Relaxed surfaces of Mg2Zn5O7 (Cc)

Miller indices refer to the conventional cell with roughly a = 22.8 Å, b = 5.6 Å, c = 6.1 Å, beta = 122.2°. A slab's termination, or an adsorbate's site, needn't be the most stable one. Unless it was free, the lattice is the bulk crystal's, which may come from another functional.

A (010) slab (12 Mg, 42 O and 30 Zn atoms), relaxed in RPBE:
84
Lattice="6.2807 0 0 -0.216 19.7164 0 0 0 21.0686" pbc="T T F"
O 0.131 3.827 7.241
O 1.825 6.703 7.172
O 3.574 9.528 7.193
O 5.347 12.329 7.191
O 0.823 15.138 7.167
O 2.533 18.001 7.235
O 4.574 1.07 7.313
Mg 6.169 0.056 7.461
Mg 1.749 2.876 7.466
Zn 5.142 8.539 7.53
Zn 0.645 11.354 7.513
Zn 2.394 14.163 7.519
Zn 3.393 5.738 7.569
Zn 4.081 16.98 7.556
Zn 0.412 5.59 7.945
Zn 2.158 8.439 7.988
Zn 3.947 11.252 8.037
Zn 5.7 14.069 8.008
Zn 1.127 16.879 7.986
Mg 3.147 0.01 8.087
O 1.437 1.056 8.11
Mg 4.967 2.824 8.065
O 3.269 3.883 8.147
O 5.687 17.95 8.128
O 4.997 6.697 8.151
O 0.444 9.517 8.172
O 2.218 12.324 8.177
O 3.975 15.124 8.153
O 0.977 5.281 10.025
O 2.712 8.112 10.031
O -0.012 13.707 10.034
O 1.707 16.538 10.028
Zn 0.911 1.4 10.11
O 5.476 2.469 10.054
Zn 2.692 4.232 10.138
Mg -0.08 9.848 10.14
O 4.495 10.912 10.066
Mg 1.696 12.667 10.145
Zn 5.175 18.28 10.136
O 3.461 19.364 10.056
Zn 4.423 7.034 10.168
Zn 3.412 15.464 10.173
Zn 5.833 4.232 10.931
Zn 1.283 7.034 10.901
Mg 3.06 9.848 10.929
Mg 4.836 12.667 10.924
Zn 0.272 15.464 10.896
Zn 2.034 18.28 10.932
Zn 4.051 1.4 10.959
O 2.335 2.469 11.014
O 4.117 5.281 11.044
O 5.852 8.112 11.038
O 1.355 10.912 11.002
O 3.128 13.707 11.035
O 4.848 16.538 11.041
O 0.321 19.364 11.013
O 0.128 3.883 12.922
O 1.857 6.697 12.918
O 3.584 9.517 12.897
O 5.359 12.324 12.891
O 0.834 15.124 12.916
O 2.546 17.95 12.941
Mg 0.007 0.01 12.982
O 4.577 1.056 12.959
Mg 1.827 2.824 13.004
Zn 0.807 11.252 13.031
Zn 3.553 5.59 13.124
Zn 5.299 8.439 13.08
Zn 2.56 14.069 13.061
Zn 4.267 16.879 13.083
Zn 0.253 5.738 13.499
Zn 2.001 8.539 13.539
Zn 5.534 14.163 13.55
Zn 0.94 16.98 13.513
Mg 3.029 0.056 13.608
Mg 4.889 2.876 13.602
Zn 3.786 11.354 13.556
O 1.434 1.07 13.755
O 3.271 3.827 13.828
O 5.674 18.001 13.834
O 4.966 6.703 13.896
O 0.434 9.528 13.875
O 2.206 12.329 13.878
O 3.963 15.138 13.901

A (010) slab with H added as an adsorbate (1 H, 12 Mg, 42 O and 30 Zn atoms), relaxed in RPBE with the first 42 atoms held:
85
Lattice="6.2807 0 0 -0.216 19.7164 0 0 0 21.0686" pbc="T T F"
O 1.825 6.703 5.922
O 3.574 9.528 5.943
O 5.347 12.329 5.941
O 0.823 15.138 5.917
O 0.131 3.827 5.991
O 2.533 18.001 5.985
O 4.574 1.07 6.063
Mg 6.169 0.056 6.211
Mg 1.749 2.876 6.216
Zn 3.393 5.738 6.319
Zn 5.142 8.539 6.28
Zn 0.645 11.354 6.263
Zn 2.394 14.163 6.269
Zn 4.081 16.98 6.306
Zn 0.412 5.59 6.695
Zn 2.158 8.439 6.738
Zn 1.127 16.879 6.736
Mg 3.147 0.01 6.837
Mg 4.967 2.824 6.815
Zn 3.947 11.252 6.787
Zn 5.7 14.069 6.758
O 1.437 1.056 6.86
O 3.269 3.883 6.897
O 4.997 6.697 6.901
O 0.444 9.517 6.922
O 2.218 12.324 6.927
O 3.975 15.124 6.903
O 5.687 17.95 6.878
O 5.476 2.469 8.804
O 0.977 5.281 8.775
O 2.712 8.112 8.781
O 4.495 10.912 8.816
O -0.012 13.707 8.784
O 1.707 16.538 8.778
O 3.461 19.364 8.806
Zn 0.911 1.4 8.86
Zn 2.692 4.232 8.888
Zn 4.423 7.034 8.918
Mg -0.08 9.848 8.89
Mg 1.696 12.667 8.895
Zn 3.412 15.464 8.923
Zn 5.175 18.28 8.886
Zn 1.267 7.054 9.634
Zn 0.266 15.465 9.647
Zn 4.062 1.372 9.689
Zn 5.866 4.217 9.665
Mg 3.062 9.857 9.681
Mg 4.834 12.674 9.67
Zn 2.025 18.265 9.686
O 2.359 2.486 9.806
O 4.13 5.251 9.839
O 5.84 8.103 9.82
O 1.352 10.904 9.765
O 3.124 13.704 9.798
O 4.841 16.55 9.811
O 0.315 19.392 9.789
O 5.355 12.323 11.643
O 4.538 1.068 11.745
Mg 1.811 2.786 11.715
O 0.17 3.906 11.713
Zn 3.616 5.808 11.701
O 1.867 6.709 11.693
O 3.591 9.517 11.655
O 0.818 15.112 11.677
O 2.512 17.952 11.705
Mg 6.047 19.698 11.744
Zn 0.798 11.268 11.786
Zn 2.545 14.069 11.814
Zn 4.243 16.871 11.838
Zn 5.301 8.468 11.864
Zn 0.27 5.779 12.295
Zn 2.006 8.587 12.324
Zn 3.786 11.373 12.318
Zn 5.515 14.164 12.318
Zn 0.911 16.955 12.287
Mg 2.984 0.04 12.371
Mg 5.024 2.811 12.385
O 1.39 1.099 12.549
O 2.2 12.323 12.65
O 5.649 18 12.616
O 3.329 3.809 12.729
O 4.967 6.703 12.736
O 0.428 9.541 12.668
O 3.943 15.135 12.675
H 3.111 4.098 13.631

A (010) slab with H added as an adsorbate (1 H, 12 Mg, 42 O and 30 Zn atoms), relaxed in RPBE with the first 42 atoms held:
85
Lattice="6.2807 0 0 -0.216 19.7164 0 0 0 21.0686" pbc="T T F"
O 1.825 6.703 5.922
O 3.574 9.528 5.943
O 5.347 12.329 5.941
O 0.823 15.138 5.917
O 0.131 3.827 5.991
O 2.533 18.001 5.985
O 4.574 1.07 6.063
Mg 6.169 0.056 6.211
Mg 1.749 2.876 6.216
Zn 3.393 5.738 6.319
Zn 5.142 8.539 6.28
Zn 0.645 11.354 6.263
Zn 2.394 14.163 6.269
Zn 4.081 16.98 6.306
Zn 0.412 5.59 6.695
Zn 2.158 8.439 6.738
Zn 1.127 16.879 6.736
Mg 3.147 0.01 6.837
Mg 4.967 2.824 6.815
Zn 3.947 11.252 6.787
Zn 5.7 14.069 6.758
O 1.437 1.056 6.86
O 3.269 3.883 6.897
O 4.997 6.697 6.901
O 0.444 9.517 6.922
O 2.218 12.324 6.927
O 3.975 15.124 6.903
O 5.687 17.95 6.878
O 5.476 2.469 8.804
O 0.977 5.281 8.775
O 2.712 8.112 8.781
O 4.495 10.912 8.816
O -0.012 13.707 8.784
O 1.707 16.538 8.778
O 3.461 19.364 8.806
Zn 0.911 1.4 8.86
Zn 2.692 4.232 8.888
Zn 4.423 7.034 8.918
Mg -0.08 9.848 8.89
Mg 1.696 12.667 8.895
Zn 3.412 15.464 8.923
Zn 5.175 18.28 8.886
Zn 1.273 7.051 9.644
Zn 0.254 15.47 9.645
Zn 4.074 1.364 9.698
Zn 5.872 4.225 9.681
Mg 3.061 9.857 9.681
Mg 4.834 12.673 9.668
Zn 2.037 18.259 9.689
O 2.368 2.461 9.763
O 5.842 8.104 9.824
O 1.351 10.908 9.765
O 3.124 13.706 9.794
O 4.828 16.562 9.831
O 0.316 19.382 9.793
O 4.122 5.256 9.884
H 3.953 3.835 11.366
O 5.349 12.342 11.641
Mg 1.916 2.854 11.663
O 0.267 3.935 11.701
O 1.862 6.741 11.717
O 3.589 9.525 11.655
O 0.807 15.102 11.667
O 2.472 18.008 11.744
Mg 5.935 19.602 11.696
O 4.456 0.986 11.769
Zn 3.616 5.899 11.823
Zn 0.797 11.294 11.783
Zn 2.538 14.066 11.804
Zn 5.315 8.501 11.858
Zn 4.21 16.903 11.874
O 3.652 3.725 12.298
Zn 0.269 5.775 12.32
Zn 1.994 8.621 12.34
Zn 3.788 11.377 12.318
Zn 5.485 14.185 12.313
Zn 0.92 16.923 12.308
Mg 2.792 0.129 12.365
O 1.137 1.244 12.507
Mg 5.425 2.532 12.477
O 0.422 9.581 12.681
O 2.205 12.332 12.652
O 3.913 15.155 12.677
O 5.662 17.957 12.669
O 5.018 6.764 12.782
